Relaxed structures from a DFT study of these cases:
- N on O's site with added H near the interface of amorphous Al2O3 on bixbyite In2O3(001)
- N on O's site near the interface of amorphous Al2O3 on bixbyite In2O3(001)

They can include metastable forms and reference structures, such as a clean host or a free molecule. Learned potentials proposed many of the starting structures, and made any amorphous part.

A periodic cell (Al44HIn48NO137), relaxed in r2SCAN:
231
Lattice="10.1571 0 0 0 10.1571 0 0 0 26.5713" pbc="T T T"
O 6.508 4.05 0.1
O 1.957 4.533 0.239
O 3.884 9.476 0.331
In 2.68 7.775 0.936
In 7.88 2.7 1.105
In 0.089 4.961 1.068
In 7.603 7.758 1.135
In 0.216 9.837 1.054
In 5.292 0.579 1.23
In 2.706 2.804 1.202
In 5.352 5.444 1.244
O 9.32 1.245 2.085
O 1.203 6.442 2.134
O 6.31 9.103 2.123
O 4.205 4.038 2.182
O 4.008 6.805 2.325
O 1.723 9.176 2.404
O 3.654 1.346 2.513
O 8.739 4.142 2.462
O 6.789 6.348 2.534
O 9.074 8.663 2.458
O 6.504 1.742 2.606
O 1.367 3.644 2.648
In 7.829 0.129 3.314
In 2.655 5.256 3.304
In 0.479 7.766 3.636
In 4.905 2.684 3.727
In 9.993 2.679 3.672
In 5.512 7.774 3.654
In 2.662 0.185 3.977
In 7.796 5.223 4.051
O 6.468 3.656 4.788
O 3.649 4.139 4.833
O 9.104 6.809 4.793
O 4 8.732 4.768
O 6.796 9.181 4.845
O 8.758 1.266 4.858
O 1.367 1.734 4.85
O 1.733 6.384 4.892
O 4.104 1.337 5.243
O 9.218 4.036 5.227
O 1.227 9.142 5.183
O 6.288 6.438 5.273
In 0.159 0.52 6.232
In 7.809 2.687 6.226
In 5.25 4.745 6.235
In 0.172 5.575 6.22
In 7.794 7.795 6.206
In 2.607 7.863 6.224
In 5.235 10 6.201
In 2.709 2.724 6.272
H 5.049 7.033 6.389
O 4.356 6.693 6.998
O 6.351 1.366 7.17
O 1.169 4.025 7.239
O 9.213 9.116 7.183
O 6.912 4.115 7.546
O 1.694 1.269 7.602
O 8.78 6.382 7.556
O 6.419 8.759 7.612
O 3.641 9.245 7.566
O 9.108 1.709 7.653
N 4.025 3.743 7.668
O 1.439 6.788 7.673
In 7.749 0.176 8.413
In 2.657 5.141 8.5
In 0.468 2.685 8.791
In 5.527 2.733 8.777
In 9.974 7.779 8.767
In 4.888 7.89 8.828
In 2.664 0.191 9.132
In 7.789 5.248 9.09
O 6.424 6.841 9.837
O 6.757 1.294 9.938
O 9.102 3.657 9.895
O 3.642 6.422 9.889
O 1.323 8.761 9.895
O 8.716 9.213 9.939
O 3.986 1.725 9.984
O 1.673 4.113 10.052
O 6.374 4.083 10.307
O 9.198 6.437 10.336
O 1.224 1.36 10.384
O 4.068 9.168 10.36
In 7.761 2.713 11.284
In 0.11 4.872 11.337
In 5.243 5.607 11.265
In 2.659 7.813 11.3
In 7.728 7.794 11.289
In 0.101 9.994 11.323
In 5.182 0.552 11.354
In 2.654 2.67 11.389
O 4.126 4.043 12.169
O 6.276 9.14 12.236
O 1.224 6.429 12.343
O 9.156 1.369 12.39
O 6.79 6.371 12.609
O 6.409 1.824 12.653
O 8.729 4.114 12.66
O 4.02 6.871 12.66
O 9.086 8.763 12.658
O 1.671 9.186 12.673
O 1.34 3.648 12.794
O 3.61 1.309 12.881
In 7.66 0.133 13.445
In 2.724 5.272 13.384
In 0.395 7.735 13.815
In 4.912 2.746 13.876
In 9.968 2.724 13.941
In 5.505 7.747 13.926
In 7.855 5.316 14.162
In 2.552 0.059 14.299
O 3.814 4.263 14.819
O 8.908 6.985 14.884
O 6.967 8.96 14.894
O 4.151 9.03 15.008
O 1.052 1.409 15.095
O 6.703 3.573 15.096
O 8.67 1.127 15.214
O 5.792 1.237 15.213
O 2.121 6.295 15.243
O 6.091 6.151 15.26
O 9.324 4.167 15.354
O 1.098 8.902 15.458
Al 7.24 2.002 15.796
Al 7.991 8.078 15.96
Al 4.772 0.128 16.096
Al 10.128 0.177 16.107
O 3.336 1.156 16.277
Al 6.019 4.745 16.266
Al 3.048 4.936 16.287
O 1.595 3.873 16.423
Al 1.909 2.09 16.734
Al 0.05 4.779 16.731
Al 1.672 7.318 16.667
O 9.128 9.064 16.936
O 4.623 4.092 17.124
O 0.115 6.512 17.209
O 7.457 4.875 17.397
O 7.057 7.6 17.366
O 0.621 1.082 17.543
O 7.297 2.06 17.561
O 2.859 6.134 17.635
O 5.575 9.891 17.589
O 1.462 8.513 18.029
O 9.761 3.941 18.328
Al 7.997 3.471 18.417
Al 7.585 6.317 18.408
Al 9.865 8.13 18.368
O 2.445 2.776 18.474
Al 4.166 3.198 18.563
Al 5.852 8.296 18.582
Al 6.512 0.809 18.719
O 4.141 8.004 18.987
Al 0.753 0.701 19.279
O 5.01 1.812 19.38
Al 1.091 3.585 19.364
Al 3.382 6.235 19.391
O 6.198 6.588 19.401
Al 2.594 8.718 19.36
O 8.896 6.948 19.454
O 6.816 9.402 19.607
O 9.74 9.528 19.619
O 6.927 3.907 19.722
O 4.282 4.567 19.657
O 2.455 0.27 19.77
O 7.717 1.443 20.038
O 0.3 2.187 20.175
O 1.88 4.856 20.288
O 2.103 7.312 20.291
Al 5.94 5.309 20.599
Al 8.234 9.831 20.664
Al 3.935 1.015 20.772
Al 6.49 2.564 20.915
O 4.291 6.267 21.215
Al 8.565 6.781 21.257
Al 3.682 4.246 21.421
O 3.103 2.478 21.513
Al 9.266 2.267 21.566
Al 1.66 6.167 21.638
O 5.541 1.22 21.731
O 7.307 5.675 21.736
O 5.445 3.943 21.787
O 7.899 8.368 21.802
O 3.742 9.495 21.767
O 9.167 0.536 22.02
O 10.05 6.116 22.001
O 7.761 2.95 22.102
Al 3.994 7.722 22.195
O 0.153 3.389 22.507
O 2.509 4.679 22.721
Al 1.833 2.855 22.815
O 1.493 0.971 22.934
O 2.399 7.358 22.855
Al 6.937 4.237 23.081
Al 2.936 10.153 23.194
Al 6.949 8.289 23.346
Al 0.008 0.075 23.396
Al 9.952 4.955 23.401
Al 5.738 1.185 23.476
O 5.223 7.742 23.49
O 0.11 8.57 23.949
O 6.907 10.019 23.979
O 4.114 0.919 24.113
O 6.17 2.731 24.157
O 8.431 4.665 24.169
O 6.124 5.393 24.166
O 7.952 7.365 24.439
Al 1.756 7.71 24.533
O 1.672 3.141 24.596
O 0.851 5.88 24.555
O 2.493 9.358 24.651
O 9.5 1.055 24.777
Al 4.836 6.368 24.884
Al 2.335 4.872 25.119
O 4.118 4.595 25.308
Al 7.489 5.78 25.271
Al 7.934 0.354 25.37
O 3.14 6.822 25.434
Al 9.452 7.766 25.39
Al 0.476 2.251 25.565
Al 5.283 3.284 25.567
Al 3.237 0.479 25.739
O 6.025 6.747 26.286
O 0.881 8.075 26.321
O 8.616 9.148 26.302
O 4.235 2.016 26.415
O 1.602 1.173 26.519
O 6.954 1.181 26.509
O 9.598 3.226 26.546
O 8.794 6.339 26.546

A periodic cell (Al44HIn48NO137), relaxed in r2SCAN:
231
Lattice="10.1571 0 0 0 10.1571 0 0 0 26.5713" pbc="T T T"
O 6.479 4.003 0.145
O 1.98 4.548 0.278
O 3.893 9.474 0.308
In 2.676 7.803 0.903
In 0.058 4.959 1.037
In 7.896 2.68 1.107
In 7.593 7.747 1.132
In 0.207 9.829 1.054
In 5.308 0.552 1.215
In 2.708 2.777 1.215
In 5.345 5.415 1.246
O 9.332 1.241 2.086
O 1.129 6.473 2.094
O 6.302 9.083 2.126
O 4.201 4.023 2.287
O 3.989 6.795 2.267
O 1.722 9.172 2.394
O 3.676 1.325 2.511
O 8.733 4.136 2.461
O 6.771 6.336 2.52
O 9.069 8.655 2.453
O 6.536 1.711 2.596
O 1.358 3.622 2.64
In 2.592 5.302 3.136
In 7.842 0.103 3.323
In 4.976 2.617 3.713
In 9.992 2.678 3.695
In 0.466 7.77 3.657
In 5.512 7.753 3.679
In 2.657 0.169 3.977
In 7.775 5.22 4.054
O 3.996 8.744 4.737
O 6.373 3.685 4.824
O 9.103 6.808 4.798
O 6.791 9.181 4.841
O 8.755 1.268 4.851
O 1.381 1.724 4.862
O 3.487 4.381 4.937
O 1.739 6.342 4.861
O 4.121 1.37 5.217
O 9.178 4.032 5.227
O 6.328 6.425 5.241
O 1.244 9.118 5.189
H 2.9 5.003 5.413
In 0.148 0.496 6.235
In 7.78 2.684 6.23
In 0.131 5.579 6.242
In 2.66 7.812 6.233
In 7.754 7.78 6.222
In 5.234 9.975 6.204
In 2.731 2.623 6.355
In 5.295 4.911 6.359
O 6.357 1.347 7.153
O 1.208 4.025 7.19
O 4.113 6.528 7.163
O 9.187 9.115 7.172
O 3.64 9.265 7.533
O 1.672 1.229 7.618
O 9.111 1.719 7.641
N 4.056 3.684 7.64
O 6.929 4.118 7.565
O 8.733 6.378 7.564
O 1.348 6.804 7.642
O 6.409 8.753 7.619
In 7.747 0.17 8.408
In 2.723 5.197 8.44
In 0.479 2.705 8.78
In 5.537 2.713 8.778
In 4.856 7.807 8.753
In 9.959 7.783 8.766
In 2.671 0.163 9.143
In 7.789 5.248 9.121
O 6.416 6.831 9.832
O 6.766 1.291 9.933
O 9.112 3.657 9.896
O 1.324 8.753 9.9
O 8.717 9.216 9.936
O 3.99 1.706 9.981
O 1.693 4.126 10.002
O 3.63 6.389 9.966
O 6.373 4.072 10.316
O 9.2 6.441 10.343
O 4.088 9.136 10.325
O 1.228 1.365 10.376
In 5.183 0.53 11.34
In 7.769 2.712 11.286
In 0.137 4.876 11.318
In 5.243 5.608 11.276
In 2.675 7.81 11.306
In 7.719 7.796 11.28
In 0.108 9.996 11.316
In 2.664 2.681 11.362
O 4.133 4.036 12.176
O 6.277 9.135 12.241
O 9.165 1.37 12.389
O 1.23 6.428 12.351
O 6.414 1.812 12.645
O 6.797 6.371 12.61
O 8.747 4.118 12.653
O 4.024 6.875 12.692
O 9.086 8.766 12.65
O 1.676 9.187 12.67
O 1.354 3.649 12.777
O 3.614 1.305 12.871
In 7.666 0.133 13.439
In 2.733 5.271 13.386
In 0.396 7.741 13.804
In 4.917 2.742 13.862
In 9.981 2.729 13.929
In 5.511 7.749 13.934
In 7.869 5.318 14.154
In 2.56 0.061 14.291
O 3.829 4.264 14.822
O 8.918 6.987 14.886
O 6.973 8.967 14.896
O 4.154 9.036 15.017
O 1.063 1.414 15.093
O 6.717 3.575 15.088
O 8.679 1.128 15.213
O 5.798 1.244 15.212
O 2.13 6.291 15.249
O 6.108 6.157 15.263
O 9.339 4.17 15.351
O 1.105 8.904 15.455
Al 7.25 2.005 15.789
Al 7.998 8.08 15.955
Al 4.777 0.137 16.096
Al 10.135 0.181 16.101
O 3.345 1.165 16.286
Al 6.026 4.744 16.255
Al 3.06 4.942 16.286
O 1.608 3.878 16.431
Al 1.915 2.094 16.731
Al 0.062 4.785 16.727
Al 1.682 7.326 16.659
O 9.136 9.067 16.934
O 4.635 4.096 17.126
O 0.128 6.516 17.212
O 7.464 4.878 17.392
O 7.067 7.608 17.366
O 0.626 1.087 17.541
O 7.307 2.064 17.558
O 2.879 6.144 17.636
O 5.584 9.898 17.587
O 1.469 8.519 18.025
O 9.769 3.945 18.327
Al 8.006 3.477 18.41
Al 7.587 6.319 18.402
Al 9.873 8.128 18.36
O 2.452 2.775 18.48
Al 4.171 3.201 18.557
Al 5.864 8.306 18.574
Al 6.522 0.815 18.713
O 4.153 8.02 18.99
Al 0.759 0.704 19.274
O 5.02 1.819 19.381
Al 1.096 3.584 19.363
Al 3.423 6.255 19.38
O 6.197 6.588 19.393
Al 2.598 8.72 19.356
O 8.898 6.948 19.451
O 6.825 9.407 19.603
O 9.749 9.528 19.618
O 6.938 3.911 19.721
O 4.286 4.57 19.655
O 2.46 0.271 19.772
O 7.726 1.446 20.038
O 0.304 2.188 20.177
O 1.881 4.837 20.31
O 2.118 7.304 20.279
Al 5.947 5.309 20.595
Al 8.243 9.834 20.657
Al 3.941 1.018 20.765
Al 6.495 2.565 20.908
O 4.303 6.273 21.211
Al 8.57 6.782 21.251
Al 3.68 4.245 21.413
O 3.109 2.474 21.52
Al 9.272 2.27 21.565
Al 1.664 6.162 21.625
O 5.546 1.222 21.728
O 7.31 5.679 21.736
O 5.448 3.944 21.784
O 7.904 8.371 21.794
O 3.748 9.497 21.767
O 9.173 0.538 22.018
O 10.056 6.117 22.001
O 7.765 2.95 22.102
Al 3.996 7.724 22.191
O 0.159 3.386 22.521
O 2.526 4.677 22.734
Al 1.845 2.864 22.825
O 2.398 7.354 22.843
O 1.497 0.98 22.946
Al 6.937 4.238 23.074
Al 2.942 0.005 23.188
Al 6.946 8.298 23.329
Al 0.014 0.076 23.389
Al 9.957 4.957 23.4
Al 5.741 1.192 23.469
O 5.224 7.744 23.489
O 0.114 8.57 23.937
O 6.907 10.023 23.97
O 4.117 0.928 24.113
O 6.172 2.734 24.161
O 8.431 4.676 24.164
O 6.121 5.391 24.163
O 7.953 7.382 24.424
Al 1.756 7.71 24.515
O 1.685 3.148 24.614
O 0.852 5.876 24.565
O 2.501 9.356 24.64
O 9.504 1.048 24.775
Al 4.838 6.368 24.885
Al 2.344 4.879 25.141
Al 7.492 5.809 25.242
O 4.129 4.598 25.346
Al 7.936 0.347 25.361
O 3.138 6.817 25.421
Al 9.454 7.774 25.38
Al 0.483 2.241 25.557
Al 5.284 3.271 25.575
Al 3.239 0.483 25.727
O 6.033 6.731 26.283
O 0.882 8.087 26.304
O 8.613 9.144 26.299
O 4.232 2.01 26.424
O 1.607 1.169 26.517
O 6.956 1.172 26.501
O 9.601 3.221 26.531
O 8.791 6.342 26.528

A periodic cell (Al44HIn48NO137), relaxed in r2SCAN:
231
Lattice="10.1571 0 0 0 10.1571 0 0 0 26.5713" pbc="T T T"
O 6.512 4.049 0.095
O 1.961 4.531 0.241
O 3.885 9.475 0.331
In 2.679 7.776 0.936
In 7.881 2.699 1.104
In 0.087 4.962 1.062
In 7.601 7.756 1.128
In 0.218 9.832 1.051
In 5.29 0.578 1.237
In 2.709 2.798 1.2
In 5.348 5.444 1.236
O 9.324 1.244 2.076
O 1.192 6.447 2.124
O 6.308 9.098 2.123
O 4.207 4.035 2.177
O 4.007 6.801 2.317
O 1.722 9.175 2.402
O 3.655 1.347 2.516
O 8.744 4.136 2.467
O 6.789 6.345 2.515
O 9.076 8.656 2.455
O 6.509 1.745 2.611
O 1.363 3.639 2.637
In 7.83 0.118 3.293
In 2.645 5.257 3.279
In 0.484 7.769 3.646
In 4.905 2.691 3.734
In 10.005 2.676 3.671
In 5.515 7.765 3.667
In 2.669 0.172 3.981
In 7.792 5.225 4.038
O 4.004 8.734 4.748
O 8.778 1.242 4.835
O 6.436 3.677 4.814
O 3.622 4.144 4.819
O 9.108 6.814 4.809
O 6.794 9.205 4.845
O 1.375 1.728 4.851
O 1.734 6.376 4.867
O 4.119 1.329 5.237
O 9.199 4.034 5.244
O 6.329 6.432 5.237
O 1.25 9.126 5.199
In 7.778 2.622 6.145
In 0.178 0.507 6.232
In 5.131 4.921 6.19
In 0.192 5.589 6.211
In 2.665 7.808 6.222
In 7.762 7.814 6.2
In 5.228 9.986 6.204
In 2.741 2.708 6.272
H 7.666 5.031 6.966
O 6.353 1.409 7.184
O 1.23 4.045 7.21
O 4.108 6.539 7.169
O 9.193 9.128 7.184
O 7.079 4.364 7.379
O 3.64 9.262 7.548
O 1.694 1.275 7.606
O 9.1 1.74 7.628
N 4.106 3.705 7.641
O 8.717 6.36 7.561
O 6.414 8.783 7.621
O 1.342 6.817 7.656
In 7.753 0.188 8.412
In 2.736 5.205 8.431
In 4.856 7.817 8.745
In 5.441 2.644 8.819
In 0.486 2.72 8.761
In 9.959 7.796 8.76
In 2.645 0.16 9.126
In 7.803 5.296 9.232
O 6.736 1.281 9.944
O 9.103 3.669 9.892
O 6.414 6.853 9.853
O 1.314 8.761 9.908
O 8.708 9.224 9.944
O 3.951 1.685 10.009
O 1.696 4.131 10.008
O 3.631 6.396 9.967
O 6.354 4.062 10.237
O 4.078 9.137 10.329
O 1.203 1.373 10.372
O 9.217 6.469 10.372
In 7.759 2.701 11.278
In 0.146 4.873 11.329
In 5.224 5.607 11.27
In 2.67 7.813 11.307
In 7.711 7.821 11.305
In 0.102 10.001 11.325
In 5.153 0.513 11.372
In 2.637 2.678 11.378
O 4.133 4.029 12.169
O 6.264 9.134 12.264
O 9.147 1.373 12.391
O 1.229 6.429 12.357
O 6.399 1.819 12.64
O 8.731 4.117 12.639
O 6.789 6.357 12.597
O 4.02 6.873 12.694
O 9.079 8.778 12.666
O 1.67 9.187 12.674
O 1.343 3.651 12.789
O 3.6 1.303 12.88
In 2.73 5.274 13.392
In 7.651 0.139 13.459
In 0.39 7.739 13.812
In 4.908 2.738 13.873
In 9.967 2.724 13.936
In 5.501 7.74 13.947
In 7.858 5.311 14.152
In 2.55 0.055 14.303
O 3.812 4.251 14.821
O 8.907 6.982 14.879
O 6.967 8.955 14.903
O 4.146 9.029 15.019
O 1.05 1.409 15.094
O 6.705 3.567 15.093
O 8.67 1.127 15.217
O 5.796 1.229 15.207
O 9.327 4.169 15.344
O 6.097 6.142 15.258
O 2.129 6.29 15.251
O 1.096 8.9 15.458
Al 7.239 2 15.798
Al 7.995 8.071 15.962
Al 4.772 0.128 16.1
Al 10.128 0.174 16.108
O 3.339 1.161 16.275
Al 6.025 4.738 16.267
Al 3.049 4.93 16.291
O 1.593 3.87 16.421
Al 1.909 2.09 16.733
Al 0.048 4.776 16.727
Al 1.673 7.311 16.67
O 9.129 9.062 16.938
O 4.627 4.089 17.125
O 0.113 6.508 17.205
O 7.463 4.87 17.396
O 7.059 7.594 17.366
O 0.624 1.079 17.542
O 7.295 2.057 17.561
O 2.855 6.125 17.641
O 5.575 9.887 17.591
O 1.463 8.507 18.029
O 9.762 3.936 18.324
Al 7.999 3.465 18.419
Al 7.588 6.312 18.409
Al 9.866 8.128 18.369
O 2.447 2.776 18.472
Al 4.168 3.195 18.563
Al 5.854 8.29 18.583
Al 6.512 0.804 18.72
O 4.142 7.997 18.987
Al 0.756 0.7 19.279
O 5.011 1.808 19.379
Al 1.093 3.584 19.362
Al 3.375 6.226 19.395
O 6.202 6.585 19.402
Al 2.597 8.714 19.36
O 8.899 6.945 19.454
O 6.818 9.398 19.607
O 9.742 9.527 19.619
O 6.928 3.904 19.722
O 4.284 4.562 19.659
O 2.457 0.268 19.767
O 7.719 1.44 20.035
O 0.302 2.187 20.174
O 1.88 4.861 20.279
O 2.104 7.313 20.294
Al 5.943 5.307 20.599
Al 8.236 9.828 20.664
Al 3.937 1.012 20.771
Al 6.493 2.561 20.914
O 4.292 6.263 21.215
Al 8.568 6.779 21.258
Al 3.688 4.242 21.423
O 3.106 2.476 21.512
Al 9.27 2.265 21.567
Al 1.662 6.164 21.64
O 5.544 1.217 21.73
O 7.31 5.672 21.735
O 5.449 3.939 21.788
O 7.902 8.366 21.801
O 3.743 9.493 21.765
O 9.17 0.535 22.018
O 10.053 6.113 22.001
O 7.765 2.947 22.1
Al 3.995 7.72 22.193
O 0.156 3.388 22.506
O 2.51 4.677 22.715
Al 1.836 2.853 22.816
O 1.494 0.97 22.933
O 2.401 7.356 22.855
Al 6.941 4.234 23.08
Al 2.937 10.152 23.193
Al 6.951 8.287 23.345
Al 0.01 0.074 23.396
Al 9.954 4.952 23.402
Al 5.74 1.183 23.474
O 5.225 7.741 23.486
O 0.112 8.569 23.946
O 6.909 10.017 23.978
O 4.115 0.918 24.11
O 6.173 2.728 24.156
O 8.433 4.661 24.168
O 6.125 5.391 24.161
O 7.954 7.361 24.434
Al 1.758 7.708 24.533
O 1.673 3.142 24.595
O 0.853 5.878 24.554
O 2.497 9.356 24.65
O 9.501 1.054 24.776
Al 4.838 6.366 24.88
Al 2.339 4.873 25.123
O 4.121 4.592 25.307
Al 7.489 5.777 25.268
Al 7.934 0.353 25.37
O 3.141 6.817 25.431
Al 9.453 7.763 25.386
Al 0.478 2.25 25.564
Al 5.286 3.281 25.566
Al 3.24 0.477 25.737
O 6.026 6.746 26.278
O 0.883 8.075 26.315
O 8.617 9.144 26.298
O 4.239 2.012 26.414
O 1.605 1.172 26.515
O 6.954 1.177 26.512
O 9.598 3.227 26.543
O 8.795 6.336 26.541

A periodic cell (Al44HIn48NO137), relaxed in r2SCAN:
231
Lattice="10.1571 0 0 0 10.1571 0 0 0 26.5713" pbc="T T T"
O 6.509 4.05 0.098
O 1.956 4.532 0.244
O 3.882 9.476 0.334
In 2.681 7.772 0.934
In 0.215 9.838 1.044
In 7.876 2.701 1.107
In 0.085 4.963 1.071
In 7.602 7.762 1.132
In 5.29 0.577 1.239
In 2.707 2.799 1.203
In 5.345 5.446 1.234
O 9.32 1.244 2.081
O 1.2 6.441 2.135
O 6.309 9.101 2.129
O 4.205 4.037 2.178
O 4.003 6.798 2.321
O 1.722 9.18 2.399
O 3.654 1.349 2.519
O 8.74 4.136 2.48
O 6.79 6.343 2.511
O 9.078 8.671 2.451
O 6.508 1.747 2.609
O 1.363 3.634 2.648
In 7.827 0.128 3.315
In 2.652 5.245 3.3
In 0.488 7.784 3.628
In 4.915 2.701 3.73
In 9.991 2.664 3.662
In 5.518 7.755 3.664
In 2.674 0.161 3.978
In 7.775 5.22 4.051
O 4.005 8.72 4.747
O 6.448 3.679 4.81
O 3.642 4.137 4.838
O 9.08 6.843 4.767
O 6.796 9.191 4.845
O 8.758 1.276 4.859
O 1.37 1.723 4.868
O 1.725 6.379 4.88
O 4.135 1.306 5.218
O 6.315 6.426 5.234
O 1.262 9.109 5.209
O 9.237 4.038 5.259
In 0.162 0.482 6.23
In 7.749 2.687 6.219
In 0.123 5.725 6.188
In 2.697 7.785 6.227
In 7.732 7.791 6.214
In 5.239 9.964 6.202
In 2.795 2.642 6.262
In 5.195 4.893 6.262
H 0.312 3.455 6.423
O 0.96 3.865 7.035
O 6.338 1.357 7.172
O 4.15 6.543 7.2
O 9.201 9.106 7.182
O 6.867 4.13 7.549
O 3.643 9.248 7.545
O 1.689 1.262 7.619
O 9.111 1.723 7.632
O 8.733 6.395 7.552
O 6.423 8.771 7.631
N 3.985 3.703 7.656
O 1.37 6.713 7.678
In 7.749 0.181 8.413
In 2.806 5.254 8.495
In 0.467 2.624 8.849
In 5.521 2.736 8.764
In 4.884 7.832 8.772
In 9.964 7.78 8.776
In 2.686 0.168 9.128
In 7.771 5.245 9.091
O 6.43 6.839 9.841
O 6.768 1.304 9.935
O 9.104 3.652 9.89
O 1.674 4.121 9.927
O 1.335 8.749 9.893
O 8.727 9.224 9.943
O 3.997 1.717 9.978
O 3.66 6.414 10.013
O 6.367 4.082 10.313
O 9.193 6.435 10.328
O 4.095 9.154 10.335
O 1.25 1.346 10.409
In 5.194 0.543 11.343
In 7.76 2.72 11.289
In 0.132 4.882 11.301
In 5.265 5.618 11.3
In 2.689 7.833 11.328
In 7.727 7.8 11.286
In 0.112 9.983 11.332
In 2.682 2.69 11.358
O 4.133 4.047 12.173
O 6.284 9.142 12.243
O 1.231 6.432 12.339
O 9.165 1.37 12.385
O 8.747 4.124 12.648
O 6.808 6.38 12.62
O 6.414 1.822 12.654
O 1.35 3.657 12.741
O 4.03 6.884 12.711
O 9.093 8.759 12.661
O 1.679 9.189 12.681
O 3.615 1.312 12.872
In 7.67 0.136 13.445
In 2.73 5.279 13.383
In 0.403 7.731 13.82
In 4.914 2.742 13.876
In 9.984 2.733 13.921
In 5.514 7.755 13.95
In 7.87 5.316 14.162
In 2.562 0.07 14.3
O 3.807 4.255 14.817
O 8.917 6.987 14.892
O 6.979 8.968 14.901
O 4.154 9.04 15.022
O 1.06 1.423 15.089
O 6.714 3.576 15.095
O 8.679 1.13 15.212
O 5.798 1.243 15.217
O 2.119 6.299 15.243
O 9.342 4.171 15.344
O 6.101 6.151 15.264
O 1.104 8.912 15.457
Al 7.25 2.005 15.795
Al 8.003 8.082 15.964
Al 4.775 0.139 16.105
Al 10.134 0.184 16.103
O 3.342 1.17 16.28
Al 6.032 4.746 16.269
Al 3.054 4.94 16.287
O 1.601 3.881 16.427
Al 1.914 2.1 16.733
Al 0.056 4.785 16.73
Al 1.679 7.324 16.668
O 9.137 9.071 16.939
O 4.631 4.096 17.122
O 0.123 6.517 17.212
O 7.471 4.878 17.397
O 7.066 7.605 17.368
O 0.628 1.088 17.539
O 7.306 2.062 17.56
O 2.868 6.141 17.633
O 5.58 9.896 17.594
O 1.47 8.518 18.029
O 9.768 3.944 18.326
Al 8.006 3.473 18.419
Al 7.593 6.32 18.409
Al 9.873 8.134 18.369
O 2.452 2.78 18.475
Al 4.173 3.202 18.56
Al 5.86 8.299 18.584
Al 6.52 0.813 18.72
O 4.148 8.007 18.99
Al 0.76 0.705 19.275
O 5.018 1.817 19.38
Al 1.098 3.588 19.363
Al 3.388 6.238 19.39
O 6.205 6.591 19.401
Al 2.601 8.722 19.362
O 8.903 6.952 19.456
O 6.824 9.405 19.608
O 9.748 9.533 19.62
O 6.934 3.91 19.721
O 4.288 4.571 19.655
O 2.462 0.275 19.768
O 7.726 1.447 20.038
O 0.305 2.19 20.173
O 1.886 4.861 20.284
O 2.109 7.316 20.291
Al 5.946 5.312 20.598
Al 8.242 9.833 20.665
Al 3.94 1.019 20.771
Al 6.493 2.566 20.913
O 4.295 6.269 21.214
Al 8.57 6.783 21.258
Al 3.687 4.249 21.419
O 3.107 2.481 21.513
Al 9.269 2.269 21.563
Al 1.664 6.168 21.637
O 5.545 1.222 21.73
O 7.312 5.677 21.736
O 5.449 3.945 21.786
O 7.905 8.37 21.802
O 3.744 9.498 21.767
O 9.172 0.54 22.021
O 10.055 6.118 22.001
O 7.764 2.951 22.102
Al 3.997 7.725 22.193
O 0.156 3.392 22.503
O 2.513 4.682 22.719
Al 1.836 2.859 22.816
O 1.496 0.975 22.937
O 2.402 7.36 22.853
Al 6.941 4.237 23.081
Al 2.938 10.156 23.194
Al 6.953 8.29 23.345
Al 0.011 0.08 23.398
Al 9.955 4.957 23.4
Al 5.74 1.186 23.474
O 5.226 7.744 23.488
O 0.113 8.574 23.949
O 6.909 10.02 23.978
O 4.117 0.921 24.112
O 6.173 2.731 24.157
O 8.434 4.665 24.169
O 6.125 5.392 24.163
O 7.955 7.364 24.435
Al 1.758 7.712 24.531
O 1.669 3.149 24.596
O 0.852 5.884 24.555
O 2.498 9.358 24.65
O 9.5 1.059 24.779
Al 4.838 6.369 24.88
Al 2.337 4.876 25.126
O 4.12 4.595 25.312
Al 7.49 5.78 25.269
Al 7.933 0.355 25.37
O 3.141 6.819 25.431
Al 9.454 7.764 25.387
Al 0.475 2.257 25.566
Al 5.284 3.282 25.567
Al 3.241 0.479 25.738
O 6.025 6.75 26.278
O 0.884 8.077 26.32
O 8.617 9.147 26.297
O 4.236 2.013 26.416
O 1.602 1.175 26.516
O 6.952 1.178 26.512
O 8.796 6.339 26.544
O 9.596 3.228 26.552
